Relaxed structures from a DFT study of interstitial O near the interface of orthorhombic HfO2(100) on amorphous SiO2

They can include metastable forms and reference structures, such as a clean host or a free molecule. Learned potentials proposed many of the starting structures, and made any amorphous part.

A periodic cell (Hf50O175Si37, charge -1, net moment 1 μB), relaxed in r2SCAN:
262
Lattice="11.2608 0 0 0.0512 11.2991 0 0 0 25.829" pbc="T T T"
O 9.645 8.006 0.019
O 11.166 10.245 0.036
O 6.711 1.093 0.12
O 2.875 6.032 0.202
O 4.931 7.652 0.23
O 9.278 1.915 0.278
O 0.333 6.784 0.349
O 7.234 8.86 0.269
O 4.873 4.17 0.405
O 2.454 10.938 0.392
Hf 9.073 4.135 0.947
Hf 2.409 1.863 0.951
Hf 1.088 4.972 0.96
Hf 3.551 9.32 1.112
Hf 11.256 8.604 1.201
Hf 5.884 2.812 1.341
Hf 4.628 5.883 1.313
Hf 6.813 10.713 1.251
Hf 10.428 0.637 1.436
Hf 8.203 7.408 1.417
O 8.762 10.72 1.739
O 4.235 1.615 1.773
O 10.865 3.695 1.829
O 6.565 6.212 1.875
O 1.855 8.442 1.901
O 0.959 1.11 2.442
O 7.675 3.34 2.403
O 2.022 3.42 2.417
O 5.329 10.068 2.395
O 8.868 5.608 2.57
O 9.902 7.922 2.566
O 6.475 1.034 2.707
O 3.224 5.59 2.682
O 4.154 7.902 2.657
O 10.999 10.216 2.676
O 5.296 4.023 3.012
O 0.728 6.115 2.952
O 7.491 8.646 3.002
O 3.03 10.688 3.013
O 9.769 1.637 3.108
Hf 4.611 0.533 3.604
Hf 0.27 2.863 3.61
Hf 7.044 5.122 3.646
Hf 2.422 7.318 3.629
Hf 9.251 9.678 3.725
Hf 7.925 1.83 4.014
Hf 3.426 4.08 4.023
Hf 10.275 6.298 4.025
Hf 5.643 8.576 3.972
Hf 1.273 10.855 3.98
O 3.486 1.982 4.437
O 10.295 4.234 4.504
O 5.803 6.512 4.473
O 1.246 8.766 4.503
O 8.069 11.073 4.519
O 0.51 1.305 4.998
O 7.269 3.578 5.039
O 5.048 10.335 5.011
O 2.737 5.828 5.125
O 9.53 8.1 5.06
O 1.669 3.56 5.194
O 8.438 5.829 5.203
O 3.928 8.069 5.247
O 6.151 1.313 5.283
O 10.682 10.358 5.255
O 4.655 4.268 5.713
O 0.171 6.53 5.729
O 6.92 8.805 5.689
O 2.461 11.062 5.706
O 9.122 2.038 5.75
Hf 2.294 1.818 6.265
Hf 9.07 4.096 6.289
Hf 4.556 6.348 6.282
Hf 0.072 8.624 6.279
Hf 6.827 10.874 6.275
Hf 10.318 0.648 6.607
Hf 5.837 2.887 6.647
Hf 8.095 7.424 6.611
Hf 3.635 9.662 6.615
Hf 1.362 5.135 6.658
O 10.9 3.97 7.141
O 6.402 6.223 7.104
O 1.91 8.535 7.132
O 4.119 1.738 7.154
O 8.642 10.788 7.154
O 0.829 1.152 7.55
O 9.878 7.944 7.648
O 5.399 10.211 7.633
O 7.616 3.437 7.689
O 3.151 5.659 7.686
O 8.751 5.682 7.828
O 4.259 7.956 7.842
O 10.996 10.198 7.825
O 6.501 1.167 7.914
O 2.002 3.389 7.875
O 0.766 6.239 8.347
O 7.509 8.536 8.341
O 9.743 1.735 8.413
O 5.248 3.954 8.398
O 3.065 10.797 8.358
Hf 4.726 0.664 8.935
Hf 0.2 2.893 8.922
Hf 6.923 5.209 8.903
Hf 2.494 7.423 8.889
Hf 9.204 9.735 8.898
Hf 10.179 6.414 9.201
Hf 1.225 10.811 9.168
Hf 7.899 1.91 9.314
Hf 3.416 4.06 9.328
Hf 5.678 8.674 9.281
O 5.665 6.579 9.671
O 1.18 8.737 9.651
O 10.249 4.332 9.797
O 3.559 1.998 9.946
O 8.146 11.192 9.897
O 0.724 1.277 10.038
O 2.722 5.844 10.244
O 9.559 8.168 10.243
O 5.117 10.44 10.222
O 7.28 3.696 10.368
O 8.376 5.965 10.397
O 10.657 10.416 10.403
O 1.607 3.569 10.527
O 3.86 8.196 10.519
O 6.14 1.461 10.562
O 4.637 4.324 11.023
O 11.276 6.544 11.016
O 6.923 8.88 10.96
O 9.118 2.168 11.091
O 2.252 10.823 11.085
Hf 4.427 6.417 11.437
Hf 0.13 8.661 11.443
Hf 2.198 1.612 11.504
Hf 8.997 4.258 11.48
Hf 6.686 10.908 11.608
Hf 9.905 0.411 11.852
Hf 1.224 5.208 11.865
Hf 8.204 7.548 11.854
Hf 5.856 3.037 12.063
O 6.354 6.35 12.148
O 1.825 8.262 12.3
Hf 3.329 9.551 12.319
O 10.836 3.962 12.421
O 0.448 1.349 12.536
O 8.399 10.813 12.541
O 3.007 5.786 12.816
O 3.498 0.863 12.903
O 9.898 8.114 12.897
O 8.758 5.766 12.977
O 10.977 10.261 13.003
O 6.116 1.238 13.062
O 1.861 3.228 13.119
O 5.228 10.305 13.081
O 7.372 3.817 13.176
O 4.596 7.723 13.167
O 9.59 2.051 13.414
Si 11.233 2.676 13.35
O 4.472 3.317 13.512
Si 6.074 7.2 13.569
O 7.29 8.214 13.572
Si 4.839 0.478 13.744
O 0.786 5.848 13.763
Si 10.341 9.191 14.048
Si 7.772 5.123 14.122
O 2.739 9.818 14.224
Si 3.054 3.413 14.273
Si 2.272 6.059 14.311
O 6.443 5.973 14.615
O 0.122 2.691 14.941
O 0.346 8.638 14.872
O 2.844 4.779 15.121
O 2.58 7.357 15.203
Si 1.925 8.845 15.2
O 9.211 9.55 15.151
O 4.822 0.674 15.37
O 2.845 2.261 15.409
O 8.667 4.945 15.46
O 0.442 0.243 16.024
Si 11.168 1.749 16.217
Si 4.106 1.821 16.302
O 9.528 7.296 16.443
O 9.572 1.623 16.518
O 5.03 3.163 16.493
Si 9.228 8.884 16.637
Si 9.402 5.707 16.696
O 1.849 9.43 16.736
O 10.784 4.921 17.025
O 7.485 3.055 17.23
Si 0.626 10.39 17.173
O 0.617 2.559 17.43
O 7.798 9.095 17.427
O 10.464 9.607 17.427
Si 6.035 3.569 17.69
O 3.691 1.384 17.824
Si 8.691 2.146 17.761
Si 11.05 3.757 18.136
O 6.1 5.139 18.122
O 8.636 5.538 18.099
O 0.97 11.204 18.535
O 8.049 0.896 18.555
O 9.681 3.05 18.688
Si 7.077 8.881 18.886
O 5.579 2.734 19
Si 7.338 5.781 18.988
O 5.459 9.03 19.16
Si 4.26 1.846 19.287
O 7.308 7.35 19.306
O 0.623 4.322 19.37
O 1.246 6.898 19.7
Si 8.415 0.096 19.906
O 7.78 9.935 19.897
Si 0.328 10.92 19.984
O 10.044 11.279 20.02
O 4.714 0.54 20.104
O 0.487 9.343 20.189
O 3.303 2.668 20.333
O 7.479 5.041 20.413
Si 1.144 5.43 20.382
O 3.064 8.737 20.37
Si 1.543 8.22 20.593
Si 4.672 8.777 20.577
O 2.624 5.097 20.904
O 0.976 0.487 21.134
O 7.943 0.96 21.167
O 5.081 4.373 21.153
O 5.155 7.425 21.331
Si 3.574 3.904 21.385
Si 4.686 0.182 21.686
Si 6.572 4.626 21.678
O 0.184 5.508 21.688
O 5.056 9.909 21.677
O 1.154 7.895 22.135
O 3.263 0.456 22.337
O 7.195 3.276 22.281
Si 7.233 1.678 22.393
Si 1.695 0.69 22.548
O 5.75 1.057 22.528
O 6.48 5.778 22.816
Si 0.475 6.599 22.854
Si 5.44 7.023 22.88
O 3.403 3.668 22.988
O 1.404 2.168 23.14
O 4.066 6.684 23.645
O 8.102 1.4 23.738
O 10.366 6.794 23.68
O 6.151 8.225 23.729
O 1.247 10.904 23.654
O 1.611 6.165 23.901
Si 2.536 2.871 24.112
Si 2.816 6.956 24.675
O 3.331 1.754 24.944
Si 7.913 1.932 25.233
O 2.637 8.487 25.154
Si 5.857 8.687 25.235
Si 1.154 11.086 25.241
Si 10.145 6.456 25.266
O 1.893 3.6 25.47
O 10.637 4.803 25.499
O 7.425 3.434 25.587
O 5.187 10.114 25.611
O 0.595 1.258 25.75
O 8.598 5.911 25.802

A periodic cell (Hf50O175Si37), relaxed in r2SCAN:
262
Lattice="11.2608 0 0 0.0512 11.2991 0 0 0 25.829" pbc="T T T"
O 9.64 7.988 0.003
O 11.165 10.234 0.021
O 6.709 1.087 0.128
O 2.866 6.03 0.159
O 4.925 7.657 0.213
O 9.275 1.917 0.302
O 0.334 6.771 0.322
O 7.231 8.852 0.27
O 4.853 4.149 0.414
O 2.449 10.932 0.393
Hf 2.407 1.848 0.944
Hf 9.076 4.122 0.946
Hf 1.087 4.965 0.951
Hf 3.545 9.311 1.098
Hf 11.255 8.588 1.176
Hf 6.809 10.702 1.246
Hf 5.878 2.798 1.343
Hf 4.616 5.885 1.277
Hf 10.431 0.618 1.427
Hf 8.197 7.388 1.4
O 8.761 10.704 1.738
O 4.229 1.595 1.775
O 10.87 3.689 1.832
O 6.554 6.187 1.863
O 1.853 8.423 1.892
O 0.957 1.091 2.442
O 7.676 3.322 2.407
O 2.022 3.397 2.428
O 5.33 10.051 2.395
O 9.902 7.904 2.546
O 8.862 5.592 2.566
O 4.156 7.88 2.642
O 6.471 1.017 2.708
O 3.225 5.567 2.655
O 11.004 10.194 2.662
O 0.728 6.102 2.94
O 5.298 3.983 3.03
O 7.49 8.618 2.999
O 3.029 10.665 3.013
O 9.774 1.618 3.107
Hf 4.608 0.512 3.595
Hf 0.27 2.841 3.602
Hf 7.037 5.096 3.632
Hf 2.422 7.295 3.607
Hf 9.248 9.659 3.701
Hf 7.926 1.81 4.001
Hf 3.426 4.056 4.005
Hf 10.273 6.279 4.005
Hf 5.641 8.553 3.955
Hf 1.27 10.834 3.967
O 3.485 1.955 4.447
O 10.299 4.216 4.5
O 5.802 6.49 4.47
O 1.252 8.744 4.495
O 8.065 11.049 4.512
O 0.513 1.282 5.005
O 7.271 3.555 5.037
O 9.531 8.073 5.04
O 5.048 10.313 5.008
O 2.739 5.801 5.107
O 1.674 3.533 5.204
O 8.437 5.803 5.193
O 3.926 8.046 5.237
O 10.678 10.332 5.234
O 6.147 1.291 5.287
O 9.126 2.014 5.736
O 4.652 4.24 5.715
O 0.173 6.502 5.72
O 6.915 8.783 5.683
O 2.46 11.037 5.71
Hf 0.077 8.596 6.247
Hf 2.3 1.791 6.257
Hf 9.076 4.066 6.268
Hf 4.556 6.319 6.261
Hf 6.826 10.851 6.258
Hf 10.327 0.625 6.582
Hf 5.838 2.864 6.637
Hf 1.364 5.106 6.644
Hf 8.086 7.393 6.576
Hf 3.644 9.635 6.596
O 10.908 3.938 7.133
O 6.397 6.193 7.098
O 1.917 8.518 7.126
O 8.64 10.773 7.145
O 4.113 1.72 7.174
O 0.842 1.114 7.566
O 9.866 7.923 7.62
O 5.401 10.193 7.635
O 7.615 3.414 7.68
O 3.153 5.629 7.679
O 8.751 5.655 7.814
O 4.274 7.93 7.835
O 10.997 10.162 7.789
O 6.503 1.139 7.926
O 1.993 3.362 7.909
O 0.773 6.235 8.331
O 7.501 8.513 8.326
O 9.747 1.72 8.367
O 5.243 3.924 8.406
O 3.078 10.761 8.366
Hf 9.189 9.697 8.85
Hf 4.731 0.63 8.928
Hf 0.189 2.852 8.91
Hf 6.925 5.185 8.884
Hf 2.506 7.393 8.855
Hf 10.179 6.404 9.15
Hf 1.224 10.764 9.12
Hf 7.913 1.907 9.299
Hf 3.426 4.008 9.338
Hf 5.682 8.664 9.274
O 1.192 8.703 9.639
O 5.701 6.572 9.693
O 10.318 4.344 9.752
O 8.227 11.195 9.929
O 3.531 1.932 9.985
O 0.645 1.204 10.075
O 2.725 5.802 10.236
O 9.548 8.134 10.22
O 5.138 10.427 10.234
O 7.298 3.692 10.348
O 10.665 10.332 10.325
O 8.386 5.942 10.378
O 3.863 8.161 10.504
O 6.175 1.449 10.592
O 1.61 3.515 10.601
O 6.968 8.894 10.95
O 9.227 2.192 10.984
O 4.671 4.289 11.02
O 11.246 6.521 11.005
O 2.229 10.788 11.084
Hf 9.067 4.239 11.415
Hf 4.445 6.375 11.42
Hf 0.114 8.619 11.414
Hf 2.159 1.532 11.485
Hf 9.944 0.399 11.638
Hf 6.693 10.917 11.65
Hf 1.244 5.249 11.82
Hf 8.188 7.504 11.812
Hf 5.925 3.019 12.09
O 6.331 6.301 12.214
O 1.806 8.192 12.277
Hf 3.32 9.477 12.291
O 10.841 3.981 12.457
O 0.259 1.455 12.598
O 8.42 11.089 12.563
O 3.019 5.783 12.81
O 7.934 3.097 12.883
O 9.857 8.075 12.882
O 10.927 10.232 12.896
O 3.396 0.892 12.953
O 8.634 5.645 12.989
O 6.01 1.23 13.074
O 4.58 7.745 13.136
O 5.167 10.312 13.07
O 1.883 3.24 13.231
Si 0.269 2.859 13.377
O 4.472 3.341 13.5
O 7.274 8.278 13.491
Si 6.06 7.264 13.569
Si 4.741 0.466 13.76
O 0.804 5.819 13.75
O 7.083 3.805 13.874
Si 10.299 9.201 13.997
O 2.702 9.822 14.168
Si 3.141 3.467 14.348
Si 7.784 5.284 14.328
Si 2.282 6.09 14.299
O 6.461 6.168 14.739
O 10.997 2.727 14.847
O 0.31 8.669 14.822
O 2.894 4.848 15.143
O 9.175 9.565 15.105
O 2.546 7.398 15.186
Si 1.882 8.882 15.172
O 4.756 0.662 15.386
O 2.851 2.325 15.465
O 8.747 5.156 15.589
O 0.457 0.34 15.933
Si 11.068 1.794 16.163
Si 4.112 1.83 16.345
O 5.062 3.162 16.502
O 9.523 1.56 16.578
O 9.588 7.439 16.601
Si 9.209 9.016 16.644
O 1.806 9.507 16.687
Si 9.486 5.858 16.85
O 10.869 5.065 17.116
Si 0.62 10.516 17.121
O 0.595 2.653 17.282
O 7.516 3.112 17.25
O 7.771 9.213 17.418
O 10.429 9.805 17.375
Si 6.056 3.606 17.703
Si 8.691 2.181 17.812
O 3.706 1.405 17.863
Si 11.099 3.805 18.128
O 6.142 5.181 18.114
O 8.703 5.591 18.219
O 0.915 0.032 18.48
O 8.02 0.975 18.637
O 9.732 3.089 18.672
Si 7.059 8.947 18.881
O 5.585 2.788 19.014
Si 7.348 5.833 19.023
O 5.443 9.082 19.162
Si 4.284 1.88 19.321
O 7.298 7.411 19.268
O 0.718 4.262 19.375
O 1.252 6.875 19.665
Si 8.432 0.12 19.941
O 7.777 9.97 19.911
Si 0.352 10.947 19.927
O 0.541 9.36 20.021
O 10.063 11.284 19.995
O 4.766 0.581 20.13
O 3.31 2.689 20.355
Si 1.171 5.418 20.373
O 3.066 8.705 20.382
O 7.462 5.105 20.451
Si 1.527 8.219 20.536
Si 4.672 8.787 20.582
O 2.646 5.129 20.933
O 1.005 0.455 21.117
O 8.005 0.956 21.23
O 5.089 4.374 21.188
O 5.195 7.438 21.318
Si 3.579 3.922 21.412
Si 4.708 0.198 21.706
Si 6.576 4.641 21.713
O 0.179 5.504 21.655
O 5.037 9.918 21.687
O 1.042 7.939 22.063
O 3.281 0.491 22.34
O 7.216 3.286 22.288
Si 7.258 1.688 22.42
Si 1.706 0.686 22.536
O 5.78 1.055 22.557
Si 0.436 6.62 22.808
O 6.472 5.785 22.857
Si 5.446 7.042 22.874
O 3.394 3.681 23.011
O 1.397 2.162 23.13
O 4.057 6.724 23.619
O 1.264 10.898 23.643
O 10.336 6.768 23.657
O 6.158 8.245 23.721
O 8.126 1.413 23.764
O 1.596 6.222 23.844
Si 2.523 2.862 24.111
Si 2.801 6.975 24.644
O 3.32 1.744 24.942
Si 10.138 6.438 25.247
O 2.624 8.5 25.152
Si 5.858 8.694 25.226
Si 1.155 11.076 25.229
Si 7.914 1.931 25.253
O 1.883 3.588 25.472
O 10.635 4.788 25.496
O 7.416 3.43 25.603
O 5.188 10.119 25.613
O 0.591 1.245 25.746
O 8.594 5.893 25.796

A periodic cell (Hf50O175Si37, charge -2), relaxed in r2SCAN:
262
Lattice="11.2608 0 0 0.0512 11.2991 0 0 0 25.829" pbc="T T T"
O 9.631 7.992 0.022
O 11.182 10.214 0.013
O 6.713 1.076 0.091
O 2.868 6.038 0.155
O 4.918 7.648 0.23
O 9.278 1.902 0.276
O 0.334 6.78 0.33
O 7.22 8.857 0.283
O 4.865 4.165 0.367
O 2.455 10.944 0.421
Hf 9.066 4.122 0.939
Hf 2.39 1.845 0.961
Hf 1.09 4.977 0.984
Hf 11.243 8.586 1.203
Hf 3.542 9.331 1.166
Hf 5.861 2.801 1.311
Hf 4.604 5.867 1.299
Hf 6.8 10.715 1.259
Hf 10.419 0.605 1.424
Hf 8.181 7.387 1.416
O 8.75 10.695 1.723
O 4.22 1.601 1.773
O 10.859 3.686 1.815
O 6.543 6.19 1.852
O 1.84 8.423 1.903
O 0.941 1.075 2.433
O 7.648 3.318 2.369
O 1.994 3.381 2.417
O 5.327 10.039 2.414
O 3.152 5.554 2.621
O 8.841 5.585 2.557
O 9.884 7.895 2.563
O 6.454 1.017 2.675
O 4.135 7.865 2.668
O 10.978 10.189 2.665
O 0.69 6.097 2.937
O 5.256 4.024 2.966
O 7.474 8.598 3.013
O 3.02 10.651 3.008
O 9.748 1.615 3.075
Hf 4.608 0.509 3.618
Hf 0.238 2.829 3.604
Hf 7.014 5.095 3.63
Hf 2.396 7.286 3.634
Hf 9.231 9.639 3.73
Hf 7.905 1.796 3.99
Hf 3.39 4.049 3.995
Hf 10.239 6.268 4.025
Hf 5.626 8.537 3.99
Hf 1.256 10.812 3.981
O 3.458 1.951 4.422
O 10.259 4.202 4.473
O 5.768 6.471 4.455
O 1.224 8.728 4.499
O 8.033 11.034 4.495
O 0.481 1.261 4.981
O 7.232 3.532 4.983
O 5.012 10.293 5.016
O 2.706 5.783 5.088
O 9.495 8.059 5.061
O 6.104 1.266 5.228
O 1.633 3.523 5.168
O 8.405 5.788 5.198
O 10.662 10.304 5.236
O 3.902 8.023 5.262
O 9.1 1.989 5.701
O 4.619 4.23 5.673
O 0.145 6.491 5.712
O 6.889 8.756 5.699
O 2.434 11.015 5.699
Hf 2.252 1.782 6.261
Hf 9.03 4.043 6.271
Hf 4.516 6.295 6.283
Hf 11.293 8.577 6.292
Hf 6.785 10.834 6.275
Hf 10.289 0.594 6.591
Hf 5.784 2.831 6.612
Hf 1.322 5.087 6.644
Hf 8.061 7.374 6.631
Hf 3.588 9.615 6.638
O 4.07 1.676 7.14
O 10.861 3.932 7.104
O 6.358 6.185 7.082
O 1.871 8.47 7.127
O 8.614 10.712 7.127
O 0.804 1.089 7.536
O 7.56 3.368 7.589
O 5.362 10.144 7.632
O 3.099 5.62 7.656
O 9.846 7.879 7.652
O 6.441 1.097 7.835
O 1.959 3.34 7.838
O 8.697 5.62 7.834
O 10.969 10.146 7.814
O 4.209 7.905 7.879
O 9.712 1.668 8.318
O 5.185 3.918 8.333
O 0.721 6.187 8.336
O 7.466 8.451 8.378
O 3.011 10.731 8.37
Hf 4.687 0.602 8.931
Hf 0.152 2.841 8.91
Hf 6.873 5.122 8.874
Hf 2.433 7.368 8.908
Hf 9.182 9.667 8.9
Hf 7.885 1.791 9.245
Hf 10.155 6.286 9.232
Hf 1.164 10.784 9.199
Hf 3.37 4.007 9.32
Hf 5.633 8.59 9.292
O 5.646 6.518 9.682
O 1.13 8.691 9.665
O 10.227 4.264 9.755
O 7.987 11.024 9.81
O 3.526 1.956 9.939
O 0.686 1.249 10.045
O 7.258 3.567 10.16
O 2.687 5.786 10.216
O 5.055 10.347 10.221
O 9.48 8.073 10.252
O 8.324 5.843 10.445
O 10.585 10.37 10.415
O 6.091 1.346 10.47
O 1.538 3.532 10.466
O 3.81 8.137 10.574
O 9.1 1.992 10.911
O 4.601 4.303 10.977
O 11.255 6.481 11.034
O 6.799 8.714 11.101
O 2.194 10.804 11.095
Hf 4.376 6.351 11.432
Hf 0.058 8.615 11.442
Hf 2.136 1.636 11.536
Hf 8.857 4.051 11.538
Hf 6.622 10.825 11.572
Hf 8.159 7.395 11.783
Hf 1.142 5.069 11.911
Hf 9.801 0.387 12
Hf 5.825 2.914 11.96
O 6.297 6.233 12.197
O 1.741 8.297 12.339
Hf 3.238 9.576 12.322
O 10.737 3.815 12.457
O 8.33 10.585 12.483
O 0.441 1.369 12.602
O 7.43 3.509 12.746
O 2.878 5.884 12.755
O 3.491 0.793 12.888
O 2.18 3.292 12.92
O 9.809 8.043 12.907
O 6.105 1.095 12.983
O 8.756 5.647 13.035
O 10.927 10.185 13.032
O 5.176 10.194 13.111
O 4.588 7.582 13.337
Si 10.868 2.503 13.429
O 9.493 1.7 13.546
O 4.678 3.314 13.565
Si 4.831 0.404 13.729
Si 5.954 6.875 13.678
O 0.732 5.746 13.815
O 7.451 7.611 13.923
Si 10.273 9.116 14.054
Si 3.21 3.46 14.184
O 2.664 9.809 14.25
Si 2.223 6.067 14.297
Si 8.014 6.017 14.408
O 6.416 5.679 14.733
O 0.235 2.887 14.852
O 0.261 8.589 14.916
O 2.974 4.836 15.027
O 2.471 7.35 15.243
Si 1.839 8.846 15.223
O 9.139 9.421 15.18
O 4.865 0.679 15.35
O 2.963 2.354 15.373
O 8.923 5.797 15.682
O 0.71 0.489 15.986
Si 0.106 1.973 16.157
Si 4.22 1.892 16.256
O 9.786 1.783 16.519
O 5.206 3.189 16.474
O 1.753 9.497 16.743
Si 9.286 9.162 16.778
Si 9.679 6.108 17.073
O 9.878 7.695 17.137
Si 0.702 10.656 17.143
O 7.679 3.202 17.236
O 10.99 5.185 17.23
O 0.813 2.797 17.358
O 10.411 10.17 17.354
O 7.798 9.314 17.468
Si 8.88 2.271 17.748
Si 6.191 3.643 17.666
O 3.796 1.486 17.795
O 6.254 5.215 18.131
Si 11.235 3.885 18.19
O 8.811 5.648 18.336
O 1.003 0.114 18.541
O 8.222 1.011 18.52
O 9.87 3.147 18.703
Si 7.083 9.028 18.917
O 5.706 2.813 18.981
Si 7.415 5.898 19.066
O 5.464 9.133 19.187
Si 4.363 1.947 19.255
O 7.337 7.486 19.283
O 0.822 4.303 19.47
O 1.345 6.919 19.71
Si 8.496 0.22 19.896
O 7.776 10.096 19.926
O 0.561 9.389 19.987
Si 0.398 10.985 19.951
O 10.058 0.011 20.082
O 4.781 0.631 20.084
O 3.396 2.769 20.301
Si 1.255 5.476 20.443
O 3.087 8.8 20.442
O 7.508 5.208 20.513
Si 1.553 8.283 20.562
Si 4.697 8.857 20.61
O 2.722 5.186 21.02
O 8.026 1.144 21.116
O 1.055 0.452 21.159
O 5.16 4.393 21.217
O 5.209 7.501 21.34
Si 3.646 3.943 21.427
Si 4.748 0.279 21.666
O 0.216 5.573 21.681
O 5.096 10.001 21.687
Si 6.627 4.713 21.761
O 1.025 8.022 22.079
O 3.335 0.56 22.334
Si 7.31 1.777 22.384
O 7.3 3.382 22.352
O 5.822 1.162 22.485
Si 1.759 0.708 22.568
Si 0.44 6.694 22.834
O 6.483 5.855 22.897
Si 5.442 7.099 22.899
O 3.444 3.661 23.017
O 1.423 2.182 23.146
O 4.052 6.762 23.622
O 8.147 1.41 23.725
O 10.333 6.81 23.672
O 6.135 8.308 23.741
O 1.335 10.902 23.66
O 1.604 6.289 23.851
Si 2.552 2.876 24.133
Si 2.811 7.014 24.672
O 3.334 1.747 24.957
Si 7.921 1.921 25.225
O 2.633 8.534 25.174
Si 1.175 11.066 25.245
Si 10.136 6.447 25.262
Si 5.837 8.706 25.263
O 1.895 3.601 25.481
O 10.636 4.802 25.492
O 7.424 3.421 25.563
O 0.589 1.236 25.736
O 5.168 10.128 25.651
O 8.588 5.897 25.791
